Relaxed structures: TaSi2 on CdZnTe2(110)

The contact is strained to fit the semiconductor's face, in one or more orientations, and the learned potential PET-MAD chose the terminations. DFT then relaxed each cell, with the semiconductor's middle held.

A periodic cell with two interfaces (Cd12Si40Ta22Te27Zn12), relaxed in r2SCAN:
113
Lattice="4.4678 6.3763 0 -4.4678 6.3763 0 -2.3998 0.5915 43.9449" pbc="T T T"
Zn -4.468 6.376 1.117
Zn 0 6.376 1.117
Te -2.234 7.841 1.117
Te 2.234 7.841 1.117
Cd -2.234 3.188 3.351
Te 0 4.912 3.351
Cd -2.234 9.565 3.351
Te 0 11.288 3.351
Zn -4.468 6.376 5.585
Zn 0 6.376 5.585
Te -2.234 7.841 5.585
Te 2.234 7.841 5.585
Te 0.002 4.846 7.691
Cd -2.27 3.181 7.828
Cd -2.195 9.551 7.839
Te 0 11.343 7.895
Zn -0.003 6.278 9.874
Te -2.167 7.827 10.079
Te 2.168 7.824 10.058
Zn -4.467 6.461 10.155
Cd -2.337 3.408 12.045
Te 0.011 4.817 11.972
Cd -2.117 9.752 12.115
Te 0.001 11.562 12.533
Te -2.354 2.596 15.005
Te -2.56 8.961 15.042
Te 0.064 6.431 15.072
Zn -4.275 6.171 15.238
Si -1.273 10.941 16.316
Si -1.204 4.585 16.369
Ta -0.121 8.737 16.901
Ta -0.14 2.374 16.987
Ta -2.294 6.803 16.957
Ta 2.142 6.772 16.969
Si -3.482 4.592 17.705
Si 1.017 4.557 17.769
Si -2.433 2.462 18.393
Si -4.516 6.681 18.357
Si -0.047 6.696 18.408
Si -2.406 8.819 18.427
Ta -1.237 4.564 19.096
Ta -1.229 10.943 19.085
Si -0.092 2.413 19.691
Si -2.383 6.712 19.693
Si 2.098 6.714 19.689
Si -0.092 8.802 19.689
Si -3.47 4.566 20.414
Si 1.004 4.564 20.41
Ta -2.351 2.418 21.165
Ta -4.582 6.715 21.172
Ta -0.111 6.717 21.16
Ta -2.357 8.789 21.177
Si -1.234 4.568 21.943
Si -1.23 10.94 21.941
Si -0.155 2.427 22.636
Si -2.311 6.706 22.636
Si 2.156 6.707 22.636
Si -0.152 8.802 22.634
Ta -3.465 4.565 23.287
Ta 1.002 4.568 23.284
Si -2.308 2.431 23.941
Si -4.62 6.7 23.941
Si -0.156 6.702 23.941
Si -2.308 8.809 23.941
Si -1.234 4.566 24.638
Si -1.23 10.942 24.631
Ta -0.11 2.415 25.395
Ta -2.348 6.72 25.399
Ta 2.117 6.714 25.397
Ta -0.109 8.795 25.398
Si -3.463 4.572 26.172
Si 0.996 4.569 26.171
Si -2.373 2.418 26.887
Si -4.557 6.71 26.868
Si -0.086 6.72 26.88
Si -2.369 8.795 26.878
Ta -1.244 4.577 27.525
Ta -1.234 10.944 27.487
Si -4.5 8.835 28.145
Si -2.435 6.692 28.228
Si -0.032 8.851 28.164
Si 2.043 6.668 28.253
Si 0.977 4.577 28.848
Si -3.502 4.601 28.927
Ta -2.312 2.417 29.583
Ta -4.659 6.795 29.576
Ta -0.162 6.778 29.574
Ta -2.301 8.79 29.615
Si -1.246 4.598 30.266
Si -1.495 11.159 30.285
Zn -2.526 6.378 31.328
Te -0.006 8.742 31.561
Te -4.485 8.768 31.566
Te -2.415 12.048 33.762
Te -2.426 5.545 33.894
Cd -0.279 10.33 34.115
Cd -0.096 3.984 34.151
Zn 2.054 6.874 36.075
Zn -2.414 7.001 36.138
Te -4.664 8.415 36.145
Te -0.163 8.414 36.141
Cd -0.166 3.78 38.36
Te -2.4 5.503 38.36
Cd -0.166 10.156 38.36
Te -2.4 11.88 38.36
Zn -2.4 6.968 40.594
Zn 2.068 6.968 40.594
Te -4.634 8.432 40.594
Te -0.166 8.432 40.594
Cd -0.166 3.78 42.828
Te -2.4 5.503 42.828
Cd -0.166 10.156 42.828
Te -2.4 11.88 42.828

A periodic cell with two interfaces (Cd18Si59Ta33Te41Zn19), relaxed in r2SCAN:
170
Lattice="4.4678 6.3763 0 -8.9355 6.3763 0 -3.4312 4.2657 44.1842" pbc="T T T"
Zn -4.468 6.376 1.117
Zn 0 6.376 1.117
Te -6.702 7.841 1.117
Te -2.234 7.841 1.117
Te 2.234 7.841 1.117
Zn -4.468 12.753 1.117
Cd -2.234 3.188 3.351
Te -4.468 4.912 3.351
Te 0 4.912 3.351
Cd -6.702 9.565 3.351
Cd -2.234 9.565 3.351
Te -4.468 11.288 3.351
Zn -4.468 6.376 5.585
Zn 0 6.376 5.585
Te -6.702 7.841 5.585
Te -2.234 7.841 5.585
Te 2.234 7.841 5.585
Zn -4.468 12.753 5.585
Te -4.45 4.859 7.685
Cd -2.195 3.162 7.849
Cd -6.743 9.558 7.838
Cd -2.239 9.563 7.821
Te -4.488 11.269 7.832
Te -0.006 4.943 7.853
Zn -4.452 6.381 9.809
Te -6.741 7.786 10.033
Te -2.231 7.837 10.041
Zn 0.018 6.387 10.125
Te 2.247 7.846 10.111
Zn -4.52 12.714 10.087
Te -4.454 5.035 11.963
Cd -2.24 9.846 11.975
Cd -2.295 3.333 12.226
Cd -6.732 9.477 12.262
Te 0.031 4.97 12.39
Te -4.569 11.304 12.417
Zn 0.59 5.767 14.932
Te -7.108 8.262 14.888
Te 2.074 8.639 14.942
Te -3.891 6.942 14.973
Te -1.184 9.902 14.988
Zn -5.522 11.293 15.004
Si -1.632 6.155 16.137
Si -3.4 10.676 16.174
Ta -6.029 5.995 16.737
Ta -3.479 4.495 16.761
Ta -0.095 8.053 16.853
Ta -4.965 8.807 16.865
Ta -7.522 10.218 16.874
Ta -6.476 13.025 16.895
Si -4.045 12.754 17.531
Si -1.01 4.107 17.554
Si -2.53 8.42 17.616
Si -6.885 8.022 18.246
Si 0.572 5.874 18.266
Si -4.174 6.715 18.264
Si 1.817 8.837 18.261
Si -0.886 10.143 18.262
Si -5.637 10.991 18.267
Ta -1.795 6.297 18.927
Ta -3.269 10.557 18.921
Ta -9.232 8.427 18.991
Si -3.4 4.486 19.541
Si -6.131 5.995 19.535
Si -0.173 8.108 19.564
Si -4.892 8.75 19.561
Si -7.61 10.248 19.576
Si -6.386 12.985 19.585
Si -1.042 4.184 20.261
Si -2.532 8.43 20.261
Si -4.02 12.672 20.259
Ta -4.167 6.651 21.021
Ta -6.858 8.082 21.037
Ta 1.796 8.775 21.042
Ta -0.897 10.208 21.027
Ta 0.586 5.961 21.058
Ta -5.651 10.898 21.056
Si -1.79 6.301 21.827
Si -9.232 8.43 21.828
Si -3.275 10.558 21.823
Si -3.423 4.572 22.496
Si -6.108 5.908 22.488
Si -0.148 8.035 22.508
Si -4.918 8.826 22.502
Si -7.599 10.159 22.506
Si -6.401 13.079 22.509
Ta -2.534 8.429 23.149
Ta -1.042 4.181 23.175
Ta -4.021 12.678 23.176
Si 0.569 5.997 23.814
Si -4.14 6.611 23.803
Si -6.886 8.122 23.801
Si 1.816 8.739 23.812
Si -0.921 10.247 23.804
Si -5.635 10.867 23.809
Si -1.785 6.311 24.495
Si -9.234 8.429 24.508
Si -3.28 10.546 24.498
Ta -3.416 4.527 25.271
Ta -6.119 5.957 25.259
Ta -0.145 8.084 25.289
Ta -4.916 8.773 25.261
Ta -7.603 10.208 25.277
Ta -6.406 13.032 25.297
Si -1.043 4.183 26.044
Si -2.528 8.428 26.046
Si -4.029 12.681 26.042
Si -4.168 6.686 26.727
Si -6.856 8.044 26.736
Si 1.782 8.832 26.778
Si -0.881 10.169 26.758
Si -5.679 10.942 26.756
Si -8.333 12.285 26.778
Ta -3.286 10.544 27.335
Ta -1.78 6.312 27.409
Ta -9.235 8.43 27.398
Si -6.182 6.008 28.003
Si -4.87 8.719 28.038
Si -3.376 4.49 28.138
Si -0.191 8.153 28.077
Si -7.638 10.238 28.116
Si -6.357 12.97 28.088
Si -9.965 10.566 28.602
Si -2.569 8.468 28.685
Si -4.009 12.631 28.736
Ta -4.226 6.624 29.417
Ta -6.809 8.069 29.474
Ta 1.807 8.734 29.524
Ta -0.927 10.284 29.458
Ta -5.68 10.827 29.505
Ta -8.327 12.387 29.546
Si -3.286 10.507 30.137
Si -1.903 6.503 30.204
Si -9.157 8.184 30.203
Zn -4.715 8.832 31.209
Te -0.377 8.274 31.372
Te -10.202 10.633 31.427
Te -6.055 6.105 31.511
Zn -7.476 9.829 31.464
Te -6.201 12.717 31.527
Te -3.539 9.232 33.912
Te -7.821 9.127 34.113
Cd -5.609 7.353 34.211
Te 1.078 9.471 34.279
Cd -5.757 14.042 34.303
Cd -1.174 7.882 34.49
Zn -7.873 10.616 36.336
Zn -3.503 10.563 36.283
Te -5.67 12.106 36.328
Te -10.076 12.158 36.336
Te -5.714 5.665 36.405
Zn -3.386 4.356 36.502
Cd -5.665 7.454 38.599
Cd -1.197 7.454 38.599
Te -7.899 9.178 38.599
Te -3.431 9.178 38.599
Cd -5.665 13.83 38.599
Te -7.899 15.554 38.599
Zn -3.431 4.266 40.833
Te -5.665 5.73 40.833
Zn -7.899 10.642 40.833
Zn -3.431 10.642 40.833
Te -10.133 12.107 40.833
Te -5.665 12.107 40.833
Cd -5.665 7.454 43.067
Cd -1.197 7.454 43.067
Te -7.899 9.178 43.067
Te -3.431 9.178 43.067
Cd -5.665 13.83 43.067
Te -7.899 15.554 43.067
